Relaxed structures: F-43m ZnSe(110) on I-42d CuGaSe2(110)

2 cells of ZnSe(110) on 1 of CuGaSe2(110), with [1-1-2] along [1-11]; the film is strained by −0.9% and −2.2% in the plane and +1.3% along its normal. The learned potential PET-MAD placed the film on the substrate, for up to three pairs of terminations. DFT then relaxed up to 6 Å on each side of the interface, with the rest of the substrate held and the rest of the film rigid, and the same atoms of each slab alone.

The interface (12 Cu, 12 Ga, 44 Se and 20 Zn atoms), relaxed in r2SCAN+rVV10:
88
Lattice="6.7912 0 0 -2.1829 6.4309 0 0 0 56" pbc="T T F"
Se 3.39 2.473 6.774
Se -1.146 5.7 7.115
Ga 3.076 0.388 7.694
Cu 5.298 3.41 7.719
Cu 2.5 3.028 8.915
Ga 6.724 0.004 9.113
Se 0.098 2.423 9.128
Se 2.306 5.522 9.123
Se 3.437 2.401 11.059
Ga -1.067 3.226 11.083
Se -1.071 5.647 11.103
Cu 1.205 6.423 11.069
Se 2.343 5.639 13.047
Cu 0 0 13.062
Se 0.021 2.399 13.077
Ga 2.304 3.215 13.062
Ga 3.396 0 15.04
Cu -1.091 3.215 15.04
Se -1.07 5.615 15.025
Se 3.435 2.424 15.055
Ga 0 0 17.018
Se 0.039 2.424 17.003
Cu 2.304 3.215 17.018
Se 2.326 5.615 17.033
Cu 3.396 0 18.996
Se 3.417 2.399 18.98
Ga -1.091 3.215 18.996
Se -1.052 5.639 19.011
Cu 0 0 20.974
Se 0.021 2.399 20.989
Ga 2.304 3.215 20.974
Se 2.343 5.639 20.958
Se -1.07 5.615 22.936
Ga 3.396 0 22.951
Se 3.435 2.424 22.967
Cu -1.091 3.215 22.951
Se 0.039 2.423 24.919
Cu 2.309 3.203 24.941
Se 2.329 5.607 24.928
Ga 4.604 6.43 24.922
Se 3.42 2.392 26.906
Ga 5.687 3.236 26.893
Se -1.036 5.649 26.897
Cu 1.23 6.419 26.89
Se 0.059 2.372 28.865
Ga 2.334 3.303 28.875
Se 2.333 5.665 28.855
Cu 4.595 6.38 28.853
Se -1.097 5.676 30.842
Se 3.427 2.404 30.86
Zn -1.066 3.292 30.884
Zn 1.198 6.352 30.871
Se 0.018 2.418 32.874
Zn 2.296 3.24 32.899
Se 2.341 5.655 32.897
Zn -2.143 6.413 32.879
Zn 3.408 0.005 34.913
Se 3.422 2.43 34.892
Zn -1.075 3.222 34.906
Se -1.06 5.643 34.911
Zn 0.015 0.006 36.921
Se 0.027 2.43 36.921
Zn 2.319 3.221 36.921
Se 2.332 5.645 36.921
Zn 3.41 0.006 38.944
Se 3.423 2.43 38.943
Zn -1.077 3.221 38.944
Se -1.064 5.645 38.943
Zn 0.015 0.006 40.966
Se 0.027 2.43 40.966
Zn 2.319 3.221 40.966
Se 2.332 5.645 40.966
Zn 3.41 0.006 42.989
Se 3.423 2.43 42.988
Zn -1.077 3.221 42.989
Se -1.064 5.645 42.988
Zn 0.005 0.016 44.981
Se 0.012 2.443 45.03
Zn 2.309 3.231 44.981
Se 2.316 5.659 45.03
Se 3.426 2.43 46.999
Se -1.061 5.645 46.999
Zn -1.063 3.214 47.116
Zn 1.242 6.429 47.116
Zn 6.466 0.249 48.581
Zn 1.979 3.464 48.581
Se -0.088 2.513 49.226
Se 2.216 5.728 49.226

The strained slab of F-43m ZnSe(110) alone (20 Se and 20 Zn atoms), relaxed in r2SCAN+rVV10:
40
Lattice="6.7912 0 0 -2.1829 6.4309 0 0 0 32" pbc="T T F"
Se 3.314 2.515 6.728
Se -1.173 5.73 6.728
Zn 3.075 0.252 7.373
Zn 5.379 3.467 7.373
Zn 2.336 3.212 8.837
Zn -2.151 6.428 8.837
Se 0.033 2.429 8.956
Se 2.337 5.644 8.956
Se 3.407 2.442 10.926
Se -1.08 5.658 10.926
Zn 3.401 0.014 10.972
Zn -1.086 3.23 10.972
Zn 0.015 0.006 12.967
Se 0.027 2.43 12.967
Zn 2.319 3.221 12.967
Se 2.332 5.645 12.967
Zn 3.41 0.006 14.99
Se 3.423 2.43 14.989
Zn -1.077 3.221 14.99
Se -1.064 5.645 14.989
Zn 0.015 0.006 17.012
Se 0.027 2.43 17.012
Zn 2.319 3.221 17.012
Se 2.332 5.645 17.012
Zn 3.41 0.006 19.035
Se 3.423 2.43 19.034
Zn -1.077 3.221 19.035
Se -1.064 5.645 19.034
Zn 0.005 0.016 21.027
Zn 2.309 3.231 21.027
Se 0.012 2.443 21.076
Se 2.316 5.659 21.076
Se 3.426 2.43 23.045
Se -1.061 5.645 23.045
Zn -1.063 3.214 23.162
Zn 1.242 6.429 23.162
Zn 6.466 0.249 24.627
Zn 1.979 3.464 24.627
Se -0.088 2.513 25.272
Se 2.216 5.728 25.272
